Relaxed structures: Fm-3m SrF2(110) on Imma MgB7(010)

2 cells of SrF2(110) on 1 of MgB7(010), with [001] along [100]; the film is strained by +3.1% and −0.9% in the plane and −0.9% along its normal. The learned potential PET-MAD placed the film on the substrate, for up to three pairs of terminations. DFT then relaxed up to 6 Å on each side of the interface, with the rest of the substrate held and the rest of the film rigid, and the same atoms of each slab alone.

The interface (112 B, 36 F, 16 Mg and 18 Sr atoms), relaxed in r2SCAN+rVV10:
182
Lattice="5.9545 0 0 0 8.0925 0 0 0 51.84" pbc="T T F"
Mg 4.498 1.989 6.639
Mg 5.935 5.217 7.111
B 3 4.261 7.623
B 5.944 7.854 7.553
B 0.029 3.065 7.865
B 2.958 0.984 8.011
B 0.026 1.389 8.311
B 2.97 2.672 8.314
B 4.498 0.346 8.408
B 1.458 0.353 8.404
B 1.521 3.699 8.409
B 4.454 3.698 8.439
B 2.051 5.392 8.601
B 3.911 5.39 8.612
B 0.949 6.776 8.626
B 5.014 6.773 8.632
B 0.932 1.325 9.896
B 5.027 1.327 9.908
B 2.05 2.719 9.909
B 3.91 2.719 9.927
B 1.515 4.409 10.071
B 4.447 4.406 10.086
B 2.979 5.47 10.123
B 0.001 6.676 10.137
B 1.471 7.732 10.072
B 4.482 7.734 10.078
B 0.002 4.97 10.757
B 2.977 7.168 10.761
B 0.001 0.204 10.973
B 2.977 3.841 10.975
Mg 2.977 1.097 11.84
Mg 0 2.95 11.84
Mg 1.489 6.069 11.84
Mg 4.466 6.069 11.84
B 0 0.198 12.711
B 2.977 3.848 12.711
B 0 4.98 12.967
B 2.977 7.159 12.967
B 1.506 4.408 13.629
B 4.448 4.408 13.629
B 2.977 5.473 13.583
B 0 6.666 13.583
B 1.471 7.731 13.629
B 4.484 7.731 13.629
B 0.927 1.322 13.778
B 5.027 1.322 13.778
B 2.05 2.724 13.778
B 3.904 2.724 13.778
B 2.05 5.368 15.11
B 3.904 5.368 15.11
B 0.927 6.771 15.11
B 5.027 6.771 15.11
B 1.471 0.361 15.258
B 4.484 0.361 15.258
B 0 1.427 15.305
B 2.977 2.619 15.305
B 1.506 3.685 15.258
B 4.448 3.685 15.258
B 2.977 0.934 15.92
B 0 3.113 15.92
B 2.977 4.244 16.177
B 0 7.894 16.177
Mg 1.489 2.023 17.048
Mg 4.466 2.023 17.048
Mg 0 5.143 17.048
Mg 2.977 6.996 17.048
B 2.977 4.244 17.919
B 0 7.894 17.919
B 2.977 0.934 18.175
B 0 3.113 18.175
B 1.471 0.361 18.837
B 4.483 0.361 18.837
B 0 1.427 18.791
B 2.977 2.619 18.791
B 1.506 3.685 18.837
B 4.448 3.685 18.837
B 2.05 5.368 18.985
B 3.904 5.368 18.985
B 0.927 6.771 18.985
B 5.027 6.771 18.985
B 0.927 1.322 20.318
B 5.027 1.322 20.318
B 2.05 2.724 20.318
B 3.904 2.724 20.318
B 1.506 4.408 20.466
B 4.448 4.408 20.466
B 2.977 5.473 20.513
B 0 6.666 20.513
B 1.471 7.731 20.466
B 4.483 7.731 20.466
B 0 4.98 21.128
B 2.977 7.159 21.128
B 0 0.198 21.385
B 2.977 3.848 21.385
Mg 2.977 1.097 22.256
Mg 0 2.95 22.256
Mg 1.489 6.069 22.256
Mg 4.466 6.069 22.256
B 5.951 0.224 23.142
B 2.98 3.821 23.141
B 5.949 4.972 23.369
B 2.983 7.166 23.37
B 1.506 4.416 24.023
B 2.984 5.466 23.989
B 5.947 6.672 23.989
B 1.471 7.722 24.023
B 4.445 4.419 24.081
B 4.486 7.719 24.081
B 0.937 1.321 24.221
B 2.04 2.725 24.221
B 5.026 1.321 24.276
B 3.906 2.724 24.276
B 2.046 5.377 25.463
B 3.9 5.397 25.529
B 5.031 6.74 25.529
B 0.931 6.76 25.463
B 1.485 0.34 25.65
B 1.491 3.705 25.649
B 4.543 0.324 25.755
B 0.015 1.355 25.804
B 2.962 2.691 25.803
B 4.388 3.721 25.755
B 3.016 1 26.034
B 5.916 3.046 26.036
B 2.865 4.286 26.622
B 0.112 7.851 26.622
Mg 1.488 2.023 27.553
Mg 1.487 6.068 27.658
Sr 4.564 0.014 28.941
Sr 4.365 4.029 28.943
F 2.872 1.849 28.972
F 0.103 2.195 28.971
F 0.092 5.786 29.041
F 2.881 6.349 29.042
F 2.988 4.043 30.994
F 5.938 8.091 30.994
F 2.969 0.021 31.142
Sr 1.486 2.021 31.099
F 0.003 4.021 31.142
Sr 1.486 6.067 31.114
Sr 4.455 0 33.089
F 5.952 1.991 33.1
F 2.974 2.05 33.101
Sr 4.471 4.041 33.089
F 2.978 6.043 33.101
F 5.949 6.091 33.101
Sr 1.486 2.021 35.117
F 2.975 4.044 35.117
F 5.952 4.044 35.117
Sr 1.486 6.067 35.117
F 2.975 8.09 35.117
F 5.952 8.09 35.117
F 2.975 2.021 37.141
F 5.952 2.021 37.141
Sr 4.463 4.044 37.141
F 2.975 6.067 37.141
F 5.952 6.067 37.141
Sr 4.463 8.09 37.141
Sr 1.486 2.021 39.165
F 2.975 4.044 39.165
F 5.952 4.044 39.165
Sr 1.486 6.067 39.165
F 2.975 8.09 39.165
F 5.952 8.09 39.165
F 0.003 2.02 41.201
F 2.973 2.019 41.201
Sr 4.464 4.044 41.164
F 0.003 6.066 41.201
F 2.973 6.066 41.201
Sr 4.464 8.09 41.164
F 0.002 4.041 43.184
F 2.969 4.042 43.185
F 0.002 8.087 43.184
F 2.969 8.088 43.185
Sr 1.486 2.018 43.287
Sr 1.486 6.064 43.287
Sr 4.464 4.04 45.066
Sr 4.464 8.086 45.066
F 3.083 2.016 45.214
F 5.845 2.017 45.213
F 3.083 6.063 45.214
F 5.845 6.063 45.213

The strained slab of Fm-3m SrF2(110) alone (36 F and 18 Sr atoms), relaxed in r2SCAN+rVV10:
54
Lattice="5.9545 0 0 0 8.0925 0 0 0 30.24" pbc="T T F"
F 3.066 2.015 7.047
F 5.832 2.015 7.047
F 3.069 6.061 7.05
F 5.829 6.061 7.05
Sr 4.449 4.037 7.195
Sr 4.449 8.084 7.195
Sr 1.472 2.016 8.971
Sr 1.472 6.062 8.973
F 2.955 4.039 9.077
F 5.943 4.039 9.077
F 2.955 8.085 9.077
F 5.943 8.085 9.077
F 2.958 2.017 11.062
F 5.942 2.018 11.061
Sr 4.449 4.04 11.098
F 2.957 6.064 11.061
F 5.941 6.064 11.062
Sr 4.449 8.087 11.098
Sr 1.472 2.018 13.097
F 2.96 4.042 13.097
F 5.938 4.042 13.097
Sr 1.472 6.065 13.097
F 2.96 8.088 13.097
F 5.938 8.088 13.097
F 2.96 2.018 15.12
F 5.938 2.018 15.12
Sr 4.449 4.042 15.12
F 2.96 6.065 15.12
F 5.938 6.065 15.12
Sr 4.449 8.088 15.12
Sr 1.472 2.018 17.144
F 2.96 4.042 17.144
F 5.938 4.042 17.144
Sr 1.472 6.065 17.144
F 2.96 8.088 17.144
F 5.938 8.088 17.144
Sr 4.45 4.042 19.143
Sr 4.45 8.088 19.143
F 2.959 2.017 19.18
F 5.943 2.018 19.181
F 2.959 6.063 19.18
F 5.943 6.064 19.181
F 2.954 4.039 21.165
F 5.942 4.039 21.164
F 2.954 8.085 21.165
F 5.942 8.085 21.164
Sr 1.472 2.016 21.266
Sr 1.472 6.062 21.266
Sr 4.45 4.037 23.046
Sr 4.45 8.084 23.046
F 3.069 2.014 23.193
F 5.831 2.015 23.192
F 3.069 6.06 23.193
F 5.831 6.061 23.192
